Relaxed structures from a DFT study of CH3CNCH3 adsorbed on Al-terminated θ-CuAl2(001)

They can include metastable forms and reference structures, such as a clean host or a free molecule. Learned potentials proposed many of the starting structures, and made any amorphous part.

A slab (Al64C3Cu24H6N), relaxed in rev-vdW-DF2 with the first 48 atoms held:
98
Lattice="12.0884 0 0 0 12.0884 0 0 0 25" pbc="T T F"
Al 3.979 0.957 6
Al 10.023 0.957 6
Al 0.957 2.065 6
Al 7.001 2.065 6
Al 5.088 3.979 6
Al 11.132 3.979 6
Al 2.065 5.088 6
Al 8.11 5.088 6
Al 3.979 7.001 6
Al 10.023 7.001 6
Al 0.957 8.11 6
Al 7.001 8.11 6
Al 5.088 10.023 6
Al 11.132 10.023 6
Al 2.065 11.132 6
Al 8.11 11.132 6
Cu 0 0 7.218
Cu 6.044 0 7.218
Cu 3.022 3.022 7.218
Cu 9.066 3.022 7.218
Cu 0 6.044 7.218
Cu 6.044 6.044 7.218
Cu 3.022 9.066 7.218
Cu 9.066 9.066 7.218
Al 2.065 0.957 8.435
Al 8.11 0.957 8.435
Al 5.088 2.065 8.435
Al 11.132 2.065 8.435
Al 0.957 3.979 8.435
Al 7.001 3.979 8.435
Al 3.979 5.088 8.435
Al 10.023 5.088 8.435
Al 2.065 7.001 8.435
Al 8.11 7.001 8.435
Al 5.088 8.11 8.435
Al 11.132 8.11 8.435
Al 0.957 10.023 8.435
Al 7.001 10.023 8.435
Al 3.979 11.132 8.435
Al 10.023 11.132 8.435
Cu 0 0 9.653
Cu 6.044 0 9.653
Cu 3.022 3.022 9.653
Cu 9.066 3.022 9.653
Cu 0 6.044 9.653
Cu 6.044 6.044 9.653
Cu 3.022 9.066 9.653
Cu 9.066 9.066 9.653
Al 3.961 0.955 10.815
Al 10.028 0.961 10.844
Al 0.949 2.075 10.803
Al 6.992 2.085 10.82
Al 5.095 3.98 10.798
Al 11.154 3.964 10.809
Al 8.117 5.095 10.817
Al 3.942 6.972 10.847
Al 10.018 6.978 10.82
Al 0.966 8.108 10.804
Al 7.003 8.123 10.82
Al 5.105 10.027 10.82
Al 11.154 10.012 10.816
Al 8.128 11.147 10.806
Al 2.074 11.153 10.809
Al 2.05 5.079 10.915
Cu 6.03 0.021 12.122
Cu 12.08 0.006 12.129
Cu 3.017 3.027 12.097
Cu 9.071 3.012 12.129
Cu 0.007 6.018 12.105
Cu 6.023 6.071 12.14
Cu 9.104 9.043 12.127
Cu 3.049 9.079 12.127
Al 5.215 8.25 13.049
Al 8.132 0.917 13.101
Al 5.114 2.125 13.098
Al 11.253 2.19 13.078
Al 6.984 3.977 13.118
Al 4.001 5.067 13.121
Al 10.026 5.08 13.119
Al 8.165 6.942 13.102
Al 11.205 8.111 13.114
Al 0.952 10.021 13.112
Al 7.069 10.077 13.145
Al 3.904 11.222 13.09
Al 9.988 11.151 13.101
Al 2.037 0.999 13.15
Al 1.938 7.156 13.248
Al 1.054 3.976 13.374
C 2.786 5.799 14.605
N 1.736 4.878 14.868
H 4.316 7.058 15.499
C 3.498 6.389 15.817
H 0.448 6.102 16.034
H 0.128 4.341 16.102
C 0.926 5.097 16.056
H 3.949 5.592 16.438
H 2.835 6.981 16.469
H 1.516 5.029 16.985

A slab (Al64C3Cu24H6N), relaxed in rev-vdW-DF2 with the first 48 atoms held:
98
Lattice="12.0884 0 0 0 12.0884 0 0 0 25" pbc="T T F"
Al 3.979 0.957 6
Al 10.023 0.957 6
Al 0.957 2.065 6
Al 7.001 2.065 6
Al 5.088 3.979 6
Al 11.132 3.979 6
Al 2.065 5.088 6
Al 8.11 5.088 6
Al 3.979 7.001 6
Al 10.023 7.001 6
Al 0.957 8.11 6
Al 7.001 8.11 6
Al 5.088 10.023 6
Al 11.132 10.023 6
Al 2.065 11.132 6
Al 8.11 11.132 6
Cu 0 0 7.218
Cu 6.044 0 7.218
Cu 3.022 3.022 7.218
Cu 9.066 3.022 7.218
Cu 0 6.044 7.218
Cu 6.044 6.044 7.218
Cu 3.022 9.066 7.218
Cu 9.066 9.066 7.218
Al 2.065 0.957 8.435
Al 8.11 0.957 8.435
Al 5.088 2.065 8.435
Al 11.132 2.065 8.435
Al 0.957 3.979 8.435
Al 7.001 3.979 8.435
Al 3.979 5.088 8.435
Al 10.023 5.088 8.435
Al 2.065 7.001 8.435
Al 8.11 7.001 8.435
Al 5.088 8.11 8.435
Al 11.132 8.11 8.435
Al 0.957 10.023 8.435
Al 7.001 10.023 8.435
Al 3.979 11.132 8.435
Al 10.023 11.132 8.435
Cu 0 0 9.653
Cu 6.044 0 9.653
Cu 3.022 3.022 9.653
Cu 9.066 3.022 9.653
Cu 0 6.044 9.653
Cu 6.044 6.044 9.653
Cu 3.022 9.066 9.653
Cu 9.066 9.066 9.653
Al 3.959 0.929 10.79
Al 0.951 2.085 10.789
Al 7 2.086 10.811
Al 5.086 3.987 10.807
Al 11.154 3.985 10.796
Al 8.104 5.094 10.822
Al 10.003 6.973 10.803
Al 0.953 8.12 10.773
Al 6.979 8.114 10.823
Al 5.093 10.023 10.821
Al 11.14 10.025 10.822
Al 2.063 11.144 10.811
Al 8.134 11.162 10.804
Al 10.034 0.98 10.882
Al 2.07 5.08 10.887
Al 3.931 6.97 10.866
Cu 6.042 0.013 12.109
Cu 3.031 2.976 12.059
Cu 0.031 6.041 12.116
Cu 3.011 9.077 12.129
Cu 9.059 9.06 12.11
Cu 12.066 0.053 12.155
Cu 9.108 3.028 12.155
Cu 5.964 6.045 12.177
Al 8.122 0.938 13.117
Al 2.063 0.969 13.134
Al 5.111 2.062 13.093
Al 11.419 2.367 13.075
Al 6.987 3.941 13.112
Al 10.014 5.129 13.114
Al 8.123 6.96 13.103
Al 11.099 8.122 13.096
Al 5.166 8.23 13.066
Al 0.884 10.04 13.087
Al 7.023 10.055 13.127
Al 3.938 11.198 13.103
Al 9.964 11.159 13.109
Al 1.714 7.364 13.329
Al 1.291 4.226 13.427
Al 4.157 4.771 13.36
C 2.608 5.16 14.757
N 2.408 6.561 14.843
H 2.85 8.373 15.807
H 2.941 3.346 15.897
C 3.025 7.295 15.939
H 4.123 7.126 15.97
C 2.795 4.422 16.078
H 1.898 4.535 16.717
H 3.66 4.777 16.663
H 2.617 7 16.92

A slab (Al64C3Cu24H6N), relaxed in rev-vdW-DF2 with the first 48 atoms held:
98
Lattice="12.0884 0 0 0 12.0884 0 0 0 25" pbc="T T F"
Al 3.979 0.957 6
Al 10.023 0.957 6
Al 0.957 2.065 6
Al 7.001 2.065 6
Al 5.088 3.979 6
Al 11.132 3.979 6
Al 2.065 5.088 6
Al 8.11 5.088 6
Al 3.979 7.001 6
Al 10.023 7.001 6
Al 0.957 8.11 6
Al 7.001 8.11 6
Al 5.088 10.023 6
Al 11.132 10.023 6
Al 2.065 11.132 6
Al 8.11 11.132 6
Cu 0 0 7.218
Cu 6.044 0 7.218
Cu 3.022 3.022 7.218
Cu 9.066 3.022 7.218
Cu 0 6.044 7.218
Cu 6.044 6.044 7.218
Cu 3.022 9.066 7.218
Cu 9.066 9.066 7.218
Al 2.065 0.957 8.435
Al 8.11 0.957 8.435
Al 5.088 2.065 8.435
Al 11.132 2.065 8.435
Al 0.957 3.979 8.435
Al 7.001 3.979 8.435
Al 3.979 5.088 8.435
Al 10.023 5.088 8.435
Al 2.065 7.001 8.435
Al 8.11 7.001 8.435
Al 5.088 8.11 8.435
Al 11.132 8.11 8.435
Al 0.957 10.023 8.435
Al 7.001 10.023 8.435
Al 3.979 11.132 8.435
Al 10.023 11.132 8.435
Cu 0 0 9.653
Cu 6.044 0 9.653
Cu 3.022 3.022 9.653
Cu 9.066 3.022 9.653
Cu 0 6.044 9.653
Cu 6.044 6.044 9.653
Cu 3.022 9.066 9.653
Cu 9.066 9.066 9.653
Al 3.955 0.933 10.747
Al 10.021 0.94 10.819
Al 0.941 2.086 10.812
Al 11.135 3.968 10.817
Al 2.067 5.107 10.816
Al 8.122 5.1 10.786
Al 3.963 6.998 10.819
Al 10.005 6.983 10.822
Al 0.945 8.123 10.812
Al 6.99 8.112 10.818
Al 5.109 10.008 10.813
Al 11.145 10.011 10.812
Al 2.074 11.141 10.825
Al 8.129 11.133 10.816
Al 6.975 2.076 10.881
Al 5.098 3.952 10.882
Cu 0.014 0.001 12.124
Cu 3.015 3.048 12.122
Cu 9.069 2.998 12.124
Cu 6.019 6.044 12.126
Cu 12.068 6.046 12.118
Cu 9.068 9.046 12.119
Cu 3.024 9.08 12.124
Cu 6.069 12.083 12.122
Al 8.227 0.841 13.068
Al 2.081 0.942 13.086
Al 11.176 2.095 13.108
Al 0.918 3.97 13.111
Al 7.038 4.013 13.053
Al 9.984 5.1 13.101
Al 3.861 5.206 13.068
Al 2.015 7.044 13.143
Al 8.122 6.961 13.103
Al 11.158 8.136 13.103
Al 5.118 8.153 13.108
Al 0.924 9.99 13.105
Al 6.991 9.985 13.111
Al 3.963 11.149 13.086
Al 10.064 11.082 13.143
Al 4.824 1.806 13.187
N 5.457 2.432 14.902
C 6.399 3.354 14.851
H 7.765 4.641 15.917
H 4.154 1.184 15.976
C 6.981 3.901 16.122
C 4.948 1.915 16.178
H 5.75 1.418 16.747
H 7.416 3.094 16.739
H 6.2 4.385 16.736
H 4.535 2.728 16.795
